Relaxed surfaces of TiTaSi (I4/mmm)

Miller indices refer to the conventional cell with roughly a = 3.6 Å, c = 14.0 Å. A slab's termination, or an adsorbate's site, needn't be the most stable one. Unless it was free, the lattice is the bulk crystal's, which may come from another functional.

A (112) slab (20 Si, 20 Ta and 20 Ti atoms), relaxed in r2SCAN:
60
Lattice="7.5897 0 0 -0.0064 10.2263 0 0 0 25.6461" pbc="T T F"
Si 1.987 0.003 7.398
Si 1.984 5.116 7.398
Ti 7.367 1.295 7.879
Ti 7.364 6.408 7.879
Ta 2.488 2.556 7.984
Ti 7.326 3.901 7.983
Ta 2.485 7.669 7.984
Ti 7.323 9.015 7.983
Si 5.025 2.56 8.312
Si 5.021 7.673 8.312
Ta 4.327 0.007 8.487
Ta 4.324 5.12 8.487
Si 0.902 2.557 9.909
Si 0.899 7.67 9.909
Ta 1.599 0.005 10.101
Ta 1.596 5.118 10.101
Ti 6.313 1.245 10.344
Ti 6.31 6.358 10.344
Ti 6.302 3.832 10.394
Ti 6.299 8.945 10.394
Ta 3.445 2.555 10.721
Ta 3.442 7.668 10.721
Si 4.075 5.11 11.005
Si 4.072 10.223 11.005
Si 0.081 5.11 12.267
Si 0.078 10.223 12.267
Ta 0.717 2.555 12.508
Ta 0.714 7.668 12.508
Ti 5.447 1.294 12.799
Ti 5.425 3.845 12.838
Ti 5.443 6.407 12.799
Ti 5.422 8.958 12.838
Ta 2.565 5.111 13.134
Ta 2.562 10.224 13.134
Si 3.2 2.554 13.383
Si 3.196 7.667 13.383
Si 6.792 2.558 14.638
Si 6.789 7.671 14.638
Ta 7.429 0.005 14.921
Ta 7.426 5.118 14.921
Ti 4.571 1.273 15.254
Ti 4.56 3.822 15.292
Ti 4.568 6.386 15.254
Ti 4.557 8.936 15.292
Ta 1.678 2.573 15.541
Ta 1.675 7.686 15.541
Si 2.378 0.011 15.735
Si 2.375 5.124 15.735
Ta 6.543 2.578 17.157
Ta 6.54 7.691 17.157
Si 5.852 0.018 17.336
Si 5.849 5.131 17.336
Ta 0.797 0.014 17.66
Ti 3.55 1.37 17.653
Ta 0.794 5.127 17.66
Ti 3.547 6.483 17.653
Ti 3.5 3.877 17.763
Ti 3.497 8.99 17.763
Si 1.298 2.575 18.241
Si 1.295 7.688 18.241

A (001) slab (8 Si, 8 Ta and 8 Ti atoms), relaxed in r2SCAN:
24
Lattice="3.6187 0 0 0 7.2247 0 0 0 27.2388" pbc="T T F"
Ta 0 3.611 7.801
Ta 0 7.223 7.801
Si 1.809 1.806 8
Si 1.809 5.418 8
Ti 0 1.806 10.036
Ti 0 5.419 10.036
Ti 1.809 0.001 10.053
Ti 1.809 3.613 10.053
Si 1.809 1.806 11.967
Si 1.809 5.419 11.967
Ta 0 3.612 12.632
Ta 0 7.224 12.632
Ta 1.809 1.808 14.605
Ta 1.809 5.42 14.605
Si 0 0.001 15.27
Si 0 3.614 15.27
Ti 1.809 0.002 17.202
Ti 0 1.808 17.185
Ti 1.809 3.614 17.202
Ti 0 5.42 17.185
Si 0 0.003 19.238
Si 0 3.615 19.238
Ta 1.809 1.809 19.436
Ta 1.809 5.422 19.436

A (105) slab (24 Si, 24 Ta and 24 Ti atoms, net moment 1.5 μB), relaxed in r2SCAN:
72
Lattice="3.6187 0 0 0 23.032 0 0 0 28.3499" pbc="T T F"
Ti 1.809 22.416 7.332
Si 0 4.173 8.174
Si 1.809 15.65 8.164
Ti 0 1.196 8.381
Ti 1.809 12.742 8.466
Ta 0 8.393 8.64
Ta 1.809 19.903 8.59
Si 1.809 10.187 8.879
Si 0 21.718 8.921
Ta 1.809 5.964 8.953
Ta 0 17.434 8.956
Ti 1.809 2.789 9.47
Ti 0 14.292 9.52
Ta 0 11.3 10.504
Ta 1.809 22.794 10.52
Si 0 6.798 10.6
Si 1.809 18.326 10.592
Ti 0 4.225 10.833
Ti 1.809 15.752 10.841
Si 0 1.621 11.014
Ta 1.809 8.636 11.033
Si 1.809 13.145 11.061
Ta 0 20.176 11.051
Ti 1.809 5.65 12.023
Ti 0 17.17 12.034
Si 0 9.713 12.632
Ta 1.809 2.592 12.745
Si 1.809 21.233 12.658
Ta 0 14.123 12.755
Ta 0 0.073 13.199
Ti 0 7.078 13.157
Ta 1.809 11.568 13.189
Ti 1.809 18.608 13.163
Si 0 4.424 13.492
Si 1.809 15.955 13.499
Ti 1.809 8.503 14.166
Ti 0 20.022 14.192
Si 1.809 1.085 14.893
Si 0 12.589 14.875
Ta 1.809 5.434 15.18
Ti 0 9.941 15.217
Ta 0 16.971 15.182
Ti 1.809 21.466 15.228
Ta 0 2.912 15.634
Ta 1.809 14.416 15.614
Si 0 7.309 15.72
Si 1.809 18.829 15.743
Ti 1.809 11.347 16.323
Ti 0 22.87 16.341
Ta 1.809 8.354 17.33
Si 0 15.393 17.311
Ta 0 19.898 17.342
Si 1.809 3.886 17.363
Ti 0 12.789 17.531
Ti 1.809 1.283 17.556
Si 0 10.213 17.783
Si 1.809 21.738 17.778
Ta 0 5.744 17.85
Ta 1.809 17.235 17.862
Ti 0 2.691 18.904
Ti 1.809 14.24 18.855
Ta 1.809 11.096 19.418
Ta 0 22.56 19.425
Si 1.809 6.815 19.468
Si 0 18.344 19.493
Ta 1.809 20.14 19.737
Ta 0 8.629 19.77
Ti 0 15.788 19.909
Ti 1.809 4.313 19.988
Si 1.809 1.315 20.219
Si 0 12.884 20.211
Ti 0 6.014 21.017

A (107) slab (24 Si, 24 Ta and 24 Ti atoms, net moment 3.9 μB), relaxed in r2SCAN:
72
Lattice="3.6187 0 0 0 29.0471 0 0 0 25.5647" pbc="T T F"
Ti 1.809 0.602 7.435
Si 1.809 10.544 7.505
Si 0 24.988 7.495
Ta 0 8.769 8.066
Ta 1.809 23.237 8.073
Ti 1.809 13.232 8.325
Ti 0 27.733 8.264
Ta 1.809 2.907 9.033
Si 0 1.072 9.133
Si 1.809 7.201 9.139
Ti 0 11.541 9.126
Si 1.809 15.636 9.138
Ta 0 17.431 9.091
Ti 1.809 26.03 9.073
Si 0 21.689 9.17
Ta 0 5.259 9.711
Ta 1.809 19.732 9.737
Ti 1.809 9.828 10.108
Ti 0 24.337 10.105
Ta 0 14.295 10.58
Ta 1.809 28.819 10.576
Si 1.809 12.383 10.842
Si 0 26.901 10.806
Ti 0 8.24 10.927
Ti 1.809 22.752 10.941
Si 1.809 4.127 11.228
Si 0 18.653 11.269
Ta 0 2.227 11.487
Ta 1.809 16.778 11.507
Ti 1.809 6.652 11.777
Ti 0 21.18 11.82
Ta 0 11.119 12.347
Ta 1.809 25.646 12.351
Si 1.809 9.193 12.641
Si 0 23.722 12.637
Ti 0 5.089 12.772
Ti 1.809 19.609 12.796
Si 1.809 0.953 12.946
Si 0 15.485 12.947
Ta 1.809 13.562 13.239
Ta 0 28.078 13.226
Ti 1.809 3.486 13.757
Ti 0 18.016 13.802
Ta 0 7.901 14.077
Ta 1.809 22.454 14.104
Si 1.809 6.022 14.308
Si 0 20.549 14.351
Ti 0 1.947 14.624
Ti 1.809 16.46 14.633
Si 0 12.296 14.744
Si 1.809 26.821 14.767
Ta 1.809 10.385 15.005
Ta 0 24.913 14.993
Ti 1.809 0.335 15.483
Ti 0 14.847 15.482
Ta 0 4.941 15.834
Ta 1.809 19.427 15.864
Si 1.809 2.993 16.407
Si 0 9.037 16.448
Si 0 17.481 16.438
Ta 1.809 7.243 16.487
Ti 1.809 13.137 16.47
Ta 0 21.783 16.525
Si 1.809 23.619 16.46
Ti 0 27.709 16.493
Ti 0 11.445 17.253
Ti 1.809 25.999 17.302
Ta 0 1.466 17.5
Ta 1.809 15.915 17.503
Si 0 14.146 18.084
Ti 0 24.181 18.147
Si 1.809 28.755 18.09

A (1 0 11) slab (20 Si, 20 Ta and 20 Ti atoms, net moment 0.3 μB), relaxed in r2SCAN with the first 25 atoms held:
60
Lattice="3.6187 0 0 1.8093 21.1146 0 0 0 28.344" pbc="T T F"
Ti 1.809 13.606 11.724
Ta 1.809 4.219 12.34
Ti 3.619 11.894 12.339
Si 3.619 17.641 12.306
Ta 1.809 19.575 12.336
Si 3.619 6.147 12.372
Ti 1.809 10.206 12.946
Si 3.619 14.242 13.528
Ta 1.809 0.82 13.563
Si 3.619 2.748 13.595
Ti 3.619 8.495 13.562
Ta 1.809 16.176 13.558
Ti 1.809 6.807 14.169
Ti 3.619 5.095 14.784
Si 3.619 10.843 14.751
Ta 1.809 12.776 14.781
Ta 3.619 18.536 14.786
Si 1.809 20.464 14.817
Ti 1.809 3.408 15.392
Ti 3.619 1.696 16.007
Si 3.619 7.444 15.974
Ta 1.809 9.377 16.004
Ta 3.619 15.137 16.008
Si 1.809 17.065 16.04
Ti 1.809 0.009 16.614
Si 3.619 19.895 7.448
Ta 1.809 18.066 7.75
Si 3.619 16.403 8.571
Ti 1.809 1.261 8.677
Ta 1.809 14.585 9.016
Ti 1.809 20.6 9.205
Si 1.809 3.513 9.819
Si 3.619 12.907 9.789
Ti 3.619 18.77 9.918
Ta 3.619 5.288 10.052
Ta 1.809 11.12 10.212
Ti 1.809 17.04 10.492
Si 1.809 0.019 11.048
Si 3.619 9.441 11.023
Ta 3.619 1.961 11.059
Ta 1.809 7.475 11.122
Ti 3.619 15.309 11.088
Ta 1.809 6.085 17.205
Ti 1.809 19.41 17.244
Si 3.619 4.149 17.32
Ta 3.619 11.616 17.286
Si 1.809 13.559 17.317
Ti 3.619 17.679 17.844
Ta 1.809 2.476 18.121
Ta 3.619 8.284 18.325
Ti 1.809 15.936 18.421
Si 1.809 10.106 18.509
Si 3.619 0.697 18.563
Ti 3.619 14.115 19.174
Ta 3.619 20.14 19.324
Ti 1.809 12.319 19.715
Si 1.809 18.323 19.752
Ti 3.619 10.296 20.256
Ta 3.619 16.68 20.591
Si 1.809 14.864 20.901

A (103) slab (16 Si, 16 Ta and 16 Ti atoms, net moment 4.3 μB), relaxed in r2SCAN:
48
Lattice="3.6187 0 0 0 17.937 0 0 0 26.4135" pbc="T T F"
Ti 0 17.803 7.417
Si 1.809 5.119 7.785
Si 0 14.132 7.766
Ti 1.809 15.9 8.548
Ti 0 6.835 8.55
Ta 0 3.553 8.87
Ta 1.809 12.56 8.901
Ta 1.809 0.994 9.223
Ta 0 10.053 9.223
Si 1.809 8.31 9.868
Si 0 17.245 9.965
Ti 1.809 5.743 10.289
Ti 0 14.68 10.316
Si 1.809 3.13 10.682
Si 0 12.09 10.71
Ta 1.809 10.376 11.622
Ta 0 1.416 11.653
Ti 0 4.637 11.78
Ta 0 7.782 11.841
Ti 1.809 13.584 11.807
Ta 1.809 16.739 11.859
Si 1.809 6.193 12.913
Si 0 15.136 12.928
Ti 1.809 3.52 13.218
Ti 0 12.471 13.244
Si 1.809 0.866 13.518
Si 0 9.809 13.524
Ti 0 2.442 14.612
Ta 1.809 8.225 14.6
Ti 1.809 11.386 14.645
Ta 0 17.207 14.577
Ta 0 5.637 14.814
Ta 1.809 14.593 14.791
Si 1.809 3.922 15.738
Si 0 12.889 15.768
Ti 1.809 1.329 16.125
Ti 0 10.272 16.138
Si 1.809 16.703 16.471
Si 0 7.705 16.574
Ta 1.809 5.961 17.218
Ta 0 15.023 17.223
Ta 0 3.458 17.54
Ta 1.809 12.455 17.572
Ti 0 0.121 17.874
Ti 1.809 9.18 17.882
Si 0 10.886 18.648
Si 1.809 1.877 18.671
Ti 1.809 16.186 19.024

A (100) slab (24 Si, 24 Ta and 24 Ti atoms), relaxed in r2SCAN:
72
Lattice="7.2247 0 0 3.6133 14.2925 0 0 0 23.9467" pbc="T T F"
Ti 3.591 7.15 7.175
Ti 7.203 7.15 7.175
Ti 0.02 0.008 7.306
Ti 3.632 0.008 7.306
Si 1.794 5.152 7.35
Si 5.406 5.152 7.35
Si 5.406 9.136 7.349
Si 9.018 9.136 7.349
Ta 1.815 2.621 7.749
Ta 5.427 2.621 7.749
Ta 5.43 11.663 7.749
Ta 9.043 11.663 7.749
Ti 5.388 7.145 9.082
Ti 9 7.145 9.082
Ti 1.82 0.001 9.211
Ti 5.432 0.001 9.211
Ta 3.607 4.501 9.218
Ta 7.219 4.501 9.218
Ta 3.607 9.793 9.214
Ta 7.219 9.793 9.214
Si 3.622 1.856 9.33
Si 7.234 1.856 9.33
Si 3.623 12.439 9.327
Si 7.236 12.439 9.327
Si 1.81 5.238 11.004
Si 5.422 5.238 11.004
Ti 3.62 7.146 10.978
Ti 7.233 7.146 10.978
Si 5.422 9.054 11.003
Si 9.034 9.054 11.003
Ta 1.809 2.591 11.138
Ta 5.422 2.591 11.138
Ta 5.423 11.702 11.137
Ta 9.036 11.702 11.137
Ti 3.609 -0.001 11.164
Ti 7.221 -0.001 11.164
Ta 3.617 4.556 12.81
Ta 7.229 4.556 12.81
Ti 5.415 7.146 12.783
Ti 9.028 7.146 12.783
Ta 3.616 9.737 12.809
Ta 7.228 9.737 12.809
Si 3.615 1.908 12.944
Si 7.228 1.908 12.944
Si 3.616 12.385 12.943
Si 7.229 12.385 12.943
Ti 1.814 -0.001 12.969
Ti 5.426 -0.001 12.969
Si 1.817 5.292 14.619
Si 5.429 5.292 14.619
Si 5.428 9.002 14.617
Si 9.041 9.002 14.617
Ta 1.8 2.647 14.733
Ta 5.412 2.647 14.733
Ti 3.626 7.147 14.736
Ti 7.239 7.147 14.736
Ta 5.413 11.647 14.729
Ta 9.026 11.647 14.729
Ti 3.581 -0.001 14.865
Ti 7.194 -0.001 14.865
Ta 3.624 4.516 16.197
Ta 7.236 4.516 16.197
Ta 3.622 9.767 16.198
Ta 7.234 9.767 16.198
Si 3.599 1.99 16.598
Si 7.212 1.99 16.598
Ti 1.827 7.154 16.641
Ti 5.439 7.154 16.641
Si 3.6 12.298 16.597
Si 7.213 12.298 16.597
Ti 1.784 0.003 16.772
Ti 5.397 0.003 16.772

A (1 0 13) slab (20 Si, 20 Ta and 20 Ti atoms, net moment 1.7 μB), relaxed in r2SCAN with the first 22 atoms held:
60
Lattice="3.6187 0 0 1.8093 24.5434 0 0 0 25.2754" pbc="T T F"
Ta 1.809 23.218 10.754
Si 3.619 21.295 10.882
Ti 3.619 15.555 11.135
Si 3.619 9.814 11.388
Ta 1.809 7.884 11.515
Ti 1.809 17.27 11.657
Ta 3.619 2.131 11.806
Si 1.809 0.207 11.933
Ti 3.619 19.01 12.187
Si 3.619 13.269 12.44
Ta 1.809 11.34 12.566
Ti 1.809 20.726 12.709
Ta 3.619 5.587 12.857
Si 1.809 3.663 12.985
Ti 3.619 22.466 13.239
Si 3.619 16.725 13.492
Ta 1.809 14.796 13.618
Ti 1.809 24.182 13.761
Ta 3.619 9.043 13.909
Si 1.809 7.119 14.037
Ti 1.809 1.379 14.291
Si 3.619 20.181 14.544
Ti 1.809 3.022 7.503
Si 3.619 10.902 7.675
Ta 1.809 12.724 7.882
Ti 3.619 4.931 8.007
Si 1.809 24.029 8.175
Ti 1.809 6.792 8.467
Si 3.619 14.401 8.641
Ta 3.619 22.251 8.557
Ta 1.809 16.216 8.971
Ti 3.619 8.533 9.105
Si 3.619 2.78 9.263
Ta 1.809 0.912 9.465
Ti 1.809 10.264 9.483
Si 3.619 17.954 9.688
Ta 1.809 19.925 9.694
Ti 3.619 12.075 10.096
Si 3.619 6.266 10.293
Ta 1.809 4.327 10.42
Ti 1.809 13.82 10.59
Ta 1.809 18.259 14.639
Ti 3.619 3.085 14.825
Ta 3.619 12.591 15.007
Si 1.809 10.645 15.101
Ti 1.809 4.849 15.325
Ta 1.809 21.54 15.73
Si 3.619 23.512 15.732
Ti 3.619 6.666 15.944
Ta 3.619 16.017 15.945
Si 1.809 14.146 16.152
Ta 3.619 0.686 16.444
Ti 1.809 8.391 16.361
Si 1.809 2.518 16.771
Ti 3.619 10.202 16.914
Ta 3.619 19.258 16.869
Si 1.809 17.492 17.192
Ti 1.809 11.974 17.36
Ta 3.619 4.192 17.526
Si 1.809 6.014 17.744

A (109) slab (16 Si, 16 Ta and 16 Ti atoms, net moment 0.1 μB), relaxed in r2SCAN with the first 19 atoms held:
48
Lattice="3.6187 0 0 1.8093 17.7567 0 0 0 26.1014" pbc="T T F"
Ta 1.809 12.619 10.887
Ti 1.809 6.605 11.079
Ta 1.809 0.609 11.279
Si 3.619 2.54 11.382
Ti 3.619 8.27 11.811
Si 3.619 14 12.239
Ta 1.809 15.925 12.34
Ti 1.809 9.912 12.533
Ta 1.809 3.916 12.733
Si 3.619 5.847 12.836
Ti 3.619 11.577 13.265
Si 3.619 17.307 13.693
Ta 3.619 1.476 13.794
Ti 1.809 13.219 13.987
Ta 1.809 7.223 14.187
Si 3.619 9.154 14.29
Ti 3.619 14.884 14.719
Si 1.809 2.857 15.147
Ta 3.619 4.783 15.248
Ti 1.809 15.873 7.521
Si 3.619 4.123 7.838
Ta 1.809 5.915 8.24
Ti 3.619 17.59 8.154
Si 1.809 13.546 8.446
Ta 3.619 11.751 8.607
Ti 3.619 1.565 8.933
Si 3.619 7.511 9.2
Ti 1.809 3.24 9.539
Ta 1.809 9.464 9.499
Ta 3.619 15.004 9.78
Si 1.809 16.934 9.906
Ti 3.619 4.983 10.373
Si 3.619 10.696 10.88
Ti 1.809 16.477 15.44
Ta 1.809 10.551 15.613
Si 3.619 12.46 15.665
Ti 1.809 0.405 16.154
Si 1.809 6.215 16.601
Ta 3.619 8.122 16.634
Ti 3.619 2.157 16.984
Ta 1.809 13.67 17.038
Si 3.619 15.629 17.336
Ti 1.809 3.944 17.661
Ta 3.619 11.231 17.875
Si 1.809 9.412 18.065
Ti 3.619 5.814 18.336
Ta 1.809 17.253 18.274
Si 1.809 1.301 18.681

A (1 0 11) slab (20 Si, 20 Ta and 20 Ti atoms, net moment 1.7 μB), relaxed in r2SCAN with the first 24 atoms held:
60
Lattice="3.6187 0 0 1.8093 21.1146 0 0 0 26.5519" pbc="T T F"
Ti 3.619 10.926 11.118
Ta 3.619 1.54 11.734
Ti 1.809 9.214 11.733
Si 1.809 14.962 11.7
Ta 3.619 16.895 11.73
Si 1.809 3.468 11.766
Ti 3.619 7.527 12.34
Si 1.809 11.563 12.922
Si 1.809 0.069 12.989
Ti 1.809 5.815 12.956
Ta 3.619 13.496 12.952
Ta 1.809 19.255 12.957
Ti 3.619 4.127 13.563
Si 1.809 8.163 14.145
Ti 1.809 2.416 14.178
Ta 3.619 10.097 14.175
Ta 1.809 15.856 14.18
Si 3.619 17.784 14.211
Ti 3.619 0.728 14.786
Si 1.809 4.764 15.368
Ta 3.619 6.698 15.398
Ta 1.809 12.457 15.402
Si 3.619 14.385 15.434
Ti 3.619 20.131 15.401
Ti 1.809 0.534 7.474
Si 3.619 4.016 8.006
Si 1.809 13.633 8.055
Ti 1.809 19.646 8.089
Ta 1.809 5.813 8.326
Ta 3.619 11.821 8.333
Ti 3.619 17.871 8.648
Si 3.619 0.755 9.225
Si 1.809 10.15 9.18
Ta 3.619 8.178 9.336
Ti 1.809 16.11 9.333
Ta 1.809 2.633 9.354
Ti 3.619 14.391 9.811
Si 1.809 18.437 10.432
Ta 3.619 4.969 10.543
Ti 1.809 12.603 10.525
Ta 3.619 20.389 10.462
Si 1.809 6.868 10.623
Ti 1.809 18.491 16.015
Si 1.809 1.38 16.508
Ta 3.619 3.294 16.584
Ti 3.619 16.764 16.605
Ta 1.809 8.978 16.673
Si 3.619 10.927 16.683
Ti 1.809 14.992 17.308
Ta 3.619 0.082 17.8
Ta 1.809 5.608 17.77
Ti 3.619 13.223 17.809
Si 3.619 7.49 17.887
Si 3.619 19.219 17.963
Ti 1.809 11.55 18.437
Ta 1.809 2.404 18.814
Ta 1.809 17.549 18.792
Ti 3.619 9.699 18.981
Si 3.619 4.189 19.091
Si 3.619 15.725 19.069

A (1 0 13) slab (20 Si, 20 Ta and 20 Ti atoms, net moment 2.4 μB), relaxed in r2SCAN with the first 24 atoms held:
60
Lattice="3.6187 0 0 1.8093 24.5434 0 0 0 25.1652" pbc="T T F"
Si 3.619 13.269 10.605
Ta 1.809 11.34 10.732
Ti 1.809 20.726 10.874
Ta 3.619 5.587 11.023
Si 1.809 3.663 11.151
Ti 3.619 22.466 11.404
Si 3.619 16.725 11.657
Ta 1.809 14.796 11.783
Ti 1.809 24.182 11.926
Ta 3.619 9.043 12.074
Si 1.809 7.119 12.202
Ti 1.809 1.379 12.456
Si 3.619 20.181 12.709
Ta 1.809 18.252 12.835
Ti 3.619 3.095 12.978
Ta 3.619 12.498 13.126
Si 1.809 10.575 13.254
Ti 1.809 4.835 13.508
Si 3.619 23.637 13.761
Ta 1.809 21.708 13.887
Ti 3.619 6.551 14.03
Ta 3.619 15.954 14.178
Si 1.809 14.031 14.306
Ti 1.809 8.29 14.56
Si 3.619 2.992 7.474
Ta 1.809 1.207 7.832
Ti 1.809 9.997 7.796
Si 3.619 17.896 7.941
Ta 1.809 19.719 8.132
Ti 3.619 11.902 8.313
Si 3.619 6.411 8.486
Ta 1.809 4.504 8.71
Ti 1.809 13.742 8.767
Si 3.619 21.43 8.898
Ta 1.809 23.417 8.946
Ti 3.619 15.498 9.35
Si 3.619 9.753 9.565
Ta 1.809 7.836 9.727
Ti 1.809 17.224 9.742
Ta 3.619 2.155 9.991
Si 1.809 0.236 10.172
Ti 3.619 19.036 10.362
Si 1.809 2.531 14.733
Ta 3.619 0.623 14.906
Ti 3.619 10.075 15.174
Ta 3.619 19.45 15.248
Si 1.809 17.508 15.368
Ti 1.809 11.815 15.606
Ta 3.619 3.899 15.957
Si 1.809 5.882 16.006
Ti 3.619 13.517 16.065
Ta 3.619 22.884 16.204
Si 1.809 20.994 16.402
Ti 1.809 15.241 16.656
Ta 3.619 7.58 16.771
Si 1.809 9.412 16.978
Ta 1.81 1.604 17.08
Ti 3.619 17.048 17.109
Si 1.81 24.373 17.445
Ti 1.809 18.83 17.664

A (105) slab (12 Si, 12 Ta and 12 Ti atoms, net moment 2.5 μB), relaxed in r2SCAN with the first 12 atoms held:
36
Lattice="3.6187 0 0 1.8093 11.516 0 0 0 27.617" pbc="T T F"
Ti 1.809 5.658 11.933
Si 3.619 9.688 12.682
Ta 1.809 2.638 12.855
Ti 3.619 7.084 13.062
Ta 3.619 0.009 13.265
Si 3.619 4.48 13.442
Ti 1.809 8.491 14.175
Si 1.809 1.004 14.923
Ta 1.809 5.471 15.096
Ti 3.619 9.917 15.304
Ta 3.619 2.842 15.507
Si 3.619 7.313 15.684
Ti 3.619 10.963 7.356
Si 3.619 4.142 8.157
Ti 3.619 1.223 8.465
Ta 3.619 8.43 8.549
Ta 1.809 5.934 8.893
Si 1.809 10.23 8.943
Ti 1.809 2.79 9.508
Si 3.619 6.822 10.515
Ta 3.619 11.289 10.57
Ti 3.619 4.234 10.813
Ta 1.809 8.659 11.041
Si 3.619 1.625 11.103
Ti 1.809 11.332 16.388
Si 1.809 3.855 17.222
Ta 1.809 8.36 17.326
Ti 1.809 1.256 17.55
Ta 3.619 5.696 17.803
Si 3.619 10.193 17.83
Ti 3.619 2.7 18.805
Si 1.809 6.79 19.454
Ta 1.809 11.044 19.461
Ti 1.809 4.233 19.833
Ta 3.619 8.579 19.753
Si 1.809 1.362 20.212

A (109) slab (16 Si, 16 Ta and 16 Ti atoms, net moment 1.3 μB), relaxed in r2SCAN with the first 18 atoms held:
48
Lattice="3.6187 0 0 1.8093 17.7567 0 0 0 26.3381" pbc="T T F"
Ti 3.619 8.27 11.09
Si 3.619 14 11.518
Ta 1.809 15.925 11.619
Ti 1.809 9.912 11.811
Ta 1.809 3.916 12.012
Si 3.619 5.847 12.115
Ti 3.619 11.577 12.544
Si 3.619 17.307 12.972
Ta 3.619 1.476 13.073
Ti 1.809 13.219 13.265
Ta 1.809 7.223 13.465
Si 3.619 9.154 13.569
Ti 3.619 14.884 13.998
Si 1.809 2.857 14.426
Ta 3.619 4.783 14.527
Ti 1.809 16.526 14.719
Ta 1.809 10.53 14.919
Si 3.619 12.46 15.022
Ti 3.619 17.251 7.449
Si 1.809 13.729 7.751
Ta 3.619 11.921 7.92
Ti 3.619 1.45 8.193
Si 3.619 7.556 8.54
Ta 1.809 9.48 8.785
Ti 1.809 3.189 8.876
Ta 3.619 15.026 9.181
Si 1.809 16.907 9.179
Ti 3.619 4.922 9.663
Si 3.619 10.697 10.141
Ti 1.809 6.595 10.244
Ta 1.809 12.588 10.2
Ta 1.809 0.549 10.519
Si 3.619 2.498 10.606
Ti 1.809 0.433 15.457
Si 1.809 6.191 15.917
Ta 3.619 8.132 16.016
Ti 3.619 2.084 16.286
Ta 1.809 13.845 16.333
Si 3.619 15.751 16.395
Ti 1.809 3.788 16.897
Si 1.809 9.535 17.331
Ta 3.619 11.424 17.351
Ti 3.619 5.466 17.6
Ta 1.809 16.956 17.761
Si 1.809 1.14 18
Ti 1.809 7.26 18.299
Ta 3.619 14.555 18.627
Si 1.809 12.759 18.756

A (107) slab (12 Si, 12 Ta and 12 Ti atoms, net moment 0.7 μB), relaxed in r2SCAN with the first 14 atoms held:
36
Lattice="3.6187 0 0 1.8093 14.5235 0 0 0 25.0837" pbc="T T F"
Ti 3.619 1.569 10.524
Ta 1.809 5.995 11.005
Si 3.619 4.084 11.301
Ti 1.809 0.008 11.407
Si 1.809 10.434 11.524
Ta 3.619 8.528 11.817
Ti 1.809 12.948 12.301
Ta 1.809 2.85 12.782
Si 3.619 0.94 13.078
Ti 3.619 11.387 13.184
Si 1.809 7.289 13.302
Ta 3.619 5.383 13.595
Ti 1.809 9.803 14.079
Ta 3.619 14.229 14.56
Ta 1.809 12.126 7.744
Ti 1.809 6.767 7.83
Si 3.619 10.301 7.752
Si 3.619 2.055 7.925
Ta 1.809 0.152 8.358
Ti 3.618 4.855 8.701
Ta 1.809 9.141 9.308
Ti 1.809 3.184 9.511
Si 3.619 7.253 9.522
Si 1.809 13.585 9.82
Ta 3.619 11.698 10.057
Si 1.809 12.322 14.76
Si 1.809 4.127 15.107
Ti 3.619 8.242 15.091
Ta 3.619 2.229 15.419
Ti 1.809 6.611 15.853
Ta 3.619 11.245 16.245
Ti 3.619 5.008 16.725
Si 1.809 9.339 16.688
Si 1.809 0.899 16.871
Ta 1.809 13.629 16.91
Ti 1.809 3.295 17.561

A (116) slab (24 Si, 24 Ta and 24 Ti atoms), relaxed in r2SCAN:
72
Lattice="10.2263 0 0 -5.0994 10.4827 0 0 0 25.6709" pbc="T T F"
Si -0.008 1.828 7.72
Si 5.105 1.828 7.72
Ta 2.544 1.526 7.825
Ta 7.657 1.526 7.825
Ti 1.252 4.2 8.401
Ti 6.365 4.2 8.401
Ti -1.34 4.124 8.5
Ti 3.773 4.124 8.5
Si -2.565 6.363 8.962
Si 2.548 6.363 8.962
Ta 0.011 10.062 9.372
Ta 5.124 10.062 9.372
Si -2.547 10.255 9.605
Si 2.566 10.255 9.605
Ta -0.009 6.586 9.723
Ta 5.105 6.586 9.723
Ti 1.311 2.126 10.145
Ti 6.424 2.126 10.145
Ti 3.853 2.085 10.193
Ti 8.967 2.085 10.193
Si 0.004 4.299 10.742
Si 5.117 4.299 10.742
Ta -2.557 7.976 10.997
Ta 2.556 7.976 10.997
Ta 2.559 4.772 11.242
Ta 7.672 4.772 11.242
Si 0.001 8.478 11.444
Si 5.114 8.478 11.444
Ti 1.252 0.227 11.945
Ti 6.365 0.227 11.945
Ti 3.812 0.2 11.968
Ti 8.925 0.2 11.968
Si 2.553 2.459 12.465
Si 7.667 2.459 12.465
Ta 0.001 6.124 12.665
Ta 5.114 6.124 12.665
Ta -0.006 2.88 13.006
Ta 5.107 2.88 13.006
Si -2.552 6.545 13.205
Si 2.561 6.545 13.205
Ti -3.837 8.787 13.716
Ti -1.277 8.794 13.711
Ti 1.276 8.787 13.716
Ti 3.837 8.794 13.711
Si -0.011 0.526 14.227
Si 5.102 0.526 14.227
Ta 2.555 4.232 14.429
Ta 7.668 4.232 14.429
Ta 2.545 1.027 14.673
Ta 7.658 1.027 14.673
Si 0.001 4.705 14.929
Si 5.114 4.705 14.929
Ti -1.267 6.911 15.489
Ti 1.304 6.887 15.515
Ti 3.846 6.911 15.489
Ti 6.417 6.887 15.515
Ta -0.012 2.418 15.947
Ta 5.101 2.418 15.947
Si -2.555 9.232 16.065
Si 2.558 9.232 16.065
Ta 0.004 9.421 16.3
Ta 5.117 9.421 16.3
Si 2.544 2.639 16.708
Si 7.657 2.639 16.708
Ti -1.335 4.868 17.183
Ti 3.778 4.868 17.183
Ti 1.257 4.811 17.26
Ti 6.37 4.811 17.26
Ta -2.569 7.477 17.843
Ta 2.544 7.477 17.843
Si -0.008 7.172 17.95
Si 5.106 7.172 17.95
